Relaxed surfaces of CuGaO2 (R-3m)

Miller indices refer to the conventional cell with roughly a = 3.0 Å, c = 17.1 Å. A slab's termination, or an adsorbate's site, needn't be the most stable one. Unless it was free, the lattice is the bulk crystal's, which may come from another functional.

A (01-12) slab (6 Cu, 6 Ga and 12 O atoms), relaxed in r2SCAN+rVV10:
24
Lattice="2.9467 0 0 0 5.9391 0 0 0 27.4204" pbc="T T F"
O 0 2.701 7.04
Ga 1.473 1.691 7.634
Cu 0 4.457 7.617
O 0 0.334 8.017
O 1.473 1.964 9.547
Ga 0 0.738 10.005
Cu 1.473 3.728 10.066
O 1.473 5.497 10.549
O 0 1.242 11.944
Ga 1.473 0.052 12.485
Cu 0 3.009 12.475
O 0 4.775 13.01
O 1.473 0.524 14.41
Cu 1.473 2.29 14.946
Ga 0 5.247 14.935
O 1.473 4.057 15.476
O 0 5.741 16.871
Cu 0 1.57 17.355
Ga 1.473 4.561 17.416
O 0 3.335 17.873
O 1.473 4.964 19.404
Cu 1.473 0.842 19.803
Ga 0 3.608 19.786
O 1.473 2.598 20.38
